Relaxed point defects in HgSnAs2 (I-42d)

Each is one defect in a periodic cell, named by the atoms that it adds and removes. Nearby atoms may have rearranged, and its site needn't be the most stable one. Unless it was free, the lattice is the bulk crystal's, which may come from another functional.

One Hg vacancy (As32Hg15Sn16), relaxed in r2SCAN+rVV10:
63
Lattice="-12.2407 0 0 0 -12.2407 0 18.3611 18.3611 11.9981" pbc="T T T"
Sn -9.226 -9.229 0.03
Hg -6.12 -6.12 0
Hg 0 -6.12 0.025
Sn -3.015 -3.012 0.03
As -1.428 -1.267 1.211
As 1.428 1.267 1.211
As -7.685 -7.657 1.5
As -1.531 -7.683 1.522
As -4.555 -4.584 1.5
As 1.531 -4.557 1.522
As -7.665 -1.53 1.5
As -4.576 1.53 1.5
Hg -0.143 -2.884 2.815
Hg 0.143 2.884 2.815
Sn -3.017 -0.05 2.942
Sn 3.017 0.05 2.942
Sn -3.037 -6.121 3.011
Sn 3.037 -6.12 3.011
Hg -6.121 -3.056 3
Hg -6.12 3.056 3
As 1.513 -1.525 4.446
As -1.513 1.525 4.446
As -1.482 -4.555 4.456
As 4.588 -4.607 4.509
As -4.568 -1.526 4.502
As 4.568 1.526 4.502
As -4.588 4.607 4.509
As 1.482 4.555 4.456
Hg 3.009 -3.06 5.983
Sn 0 0 5.967
Sn 6.12 0 5.999
Hg -3.009 3.06 5.983
Hg 3.06 3.112 6.015
Sn 0 6.12 5.999
Sn 6.12 6.12 6.031
Hg 9.181 9.129 6.015
As 1.513 1.533 7.489
As 7.646 1.552 7.496
As 10.675 4.639 7.542
As 1.566 7.602 7.542
As 4.595 10.688 7.496
As 10.727 10.708 7.489
As 4.595 4.608 7.552
As 7.645 7.633 7.552
Sn 12.241 3.084 8.987
Sn 12.24 9.157 8.987
Hg 3.064 12.241 8.998
Hg 9.177 12.24 8.998
Sn 6.171 3.103 9.056
Sn 6.07 9.138 9.056
Hg 9.005 5.978 9.183
Hg 3.236 6.263 9.183
As 13.804 4.59 10.476
As 10.678 7.651 10.476
As 7.65 10.696 10.498
As 13.777 10.676 10.498
As 4.591 13.785 10.498
As 10.704 13.806 10.498
As 7.388 4.693 10.787
As 4.853 7.548 10.787
Hg 12.241 6.12 11.973
Sn 15.349 9.135 11.968
Sn 9.132 15.346 11.968

One Sn vacancy (As32Hg16Sn15), relaxed in r2SCAN+rVV10:
63
Lattice="-12.2407 0 0 0 -12.2407 0 18.3611 18.3611 11.9981" pbc="T T T"
Hg -12.225 -12.195 -0.001
Sn -3.109 -9.193 0.009
Hg -12.226 -6.168 0
Hg -6.149 -12.119 0.052
As 1.615 -4.627 1.448
As -1.565 -1.529 1.445
As -7.68 -7.671 1.476
As -1.519 -7.716 1.515
As -4.585 -4.623 1.502
As -7.683 -1.489 1.511
As 1.53 1.56 1.521
As -4.615 1.586 1.633
Hg -0.081 -3.173 2.865
Sn -3.08 -6.191 2.986
Sn 3.045 -6.191 3.037
Hg -6.159 -3.09 2.969
Sn -3.04 -0.025 3.01
Sn 3.007 0.016 3.068
Hg 0.113 3.165 3.145
Hg -6.295 3.1 3.183
As 1.325 -1.521 4.43
As -1.564 -4.641 4.473
As 4.561 -4.609 4.501
As -4.68 -1.465 4.471
As -1.381 1.362 4.53
As -4.564 4.545 4.569
As 1.704 4.505 4.726
As 4.26 1.626 4.793
Hg 2.835 -3.102 5.907
Hg 9.056 -3.094 5.923
As 0.123 0.005 5.964
Sn 6.049 0.072 5.998
Hg -2.972 2.909 6.002
Sn 0.012 6.092 5.952
Sn 6.083 6.088 6.013
Hg 2.345 2.292 6.811
As 10.837 10.731 7.226
As 4.523 4.388 7.304
As 4.587 10.609 7.365
As 7.643 1.478 7.532
As 10.807 4.511 7.465
As 1.538 7.544 7.537
As 7.653 7.584 7.525
Sn 12.578 3.068 8.805
Sn 6.139 3.116 8.929
Sn 12.287 9.221 8.88
Hg 9.363 12.168 8.885
Hg 3.246 5.958 8.958
Hg 9.287 6.035 9.005
Sn 6.129 9.174 8.969
Hg 3.418 12.034 9.191
As 10.849 13.853 10.306
As 10.74 7.733 10.426
As 7.698 10.733 10.412
As 7.659 4.586 10.493
As 13.758 4.674 10.525
As 4.576 7.675 10.481
As 13.753 10.742 10.478
As 4.635 13.877 10.521
Sn 9.26 15.298 11.919
Sn 9.152 9.168 11.958
Hg 12.158 12.299 11.965
Sn 15.23 15.326 11.984
